Relaxed crystal structures

GdTcB4 (Cmmm), relaxed in r2SCAN:
{"group": "Cmmm", "cell": {"a": 7.365, "b": 9.42, "c": 3.611}, "sites": [["Gd", "4i", 0, 0.1994, 0], ["Tc", "4g", 0.3268, 0, 0], ["B", "4h", 0.1271, 0, 0.5], ["B", "4j", 0, 0.409, 0.5], ["B", "8q", 0.2224, 0.3434, 0.5]]}

ZrTcB4 (Cmmm), relaxed in r2SCAN:
{"group": "Cmmm", "cell": {"a": 7.222, "b": 9.171, "c": 3.49}, "sites": [["Zr", "4i", 0, 0.199, 0], ["Tc", "4g", 0.3166, 0, 0], ["B", "4h", 0.1198, 0, 0.5], ["B", "4j", 0, 0.4061, 0.5], ["B", "8q", 0.2233, 0.3401, 0.5]]}

ZrNbB4 (Immm), relaxed in r2SCAN:
{"group": "Immm", "cell": {"a": 3.137, "b": 5.42, "c": 6.866}, "sites": [["Zr", "2a", 0, 0, 0], ["Nb", "2c", 0.5, 0.5, 0], ["B", "8l", 0, 0.3338, 0.2492]]}

HfZrB4 (Cmmm), relaxed in r2SCAN:
{"group": "Cmmm", "cell": {"a": 7.525, "b": 9.533, "c": 3.588}, "sites": [["Zr", "4i", 0, 0.1972, 0], ["Hf", "4g", 0.32, 0, 0], ["B", "4h", 0.1134, 0, 0.5], ["B", "4j", 0, 0.403, 0.5], ["B", "8q", 0.2263, 0.3374, 0.5]]}
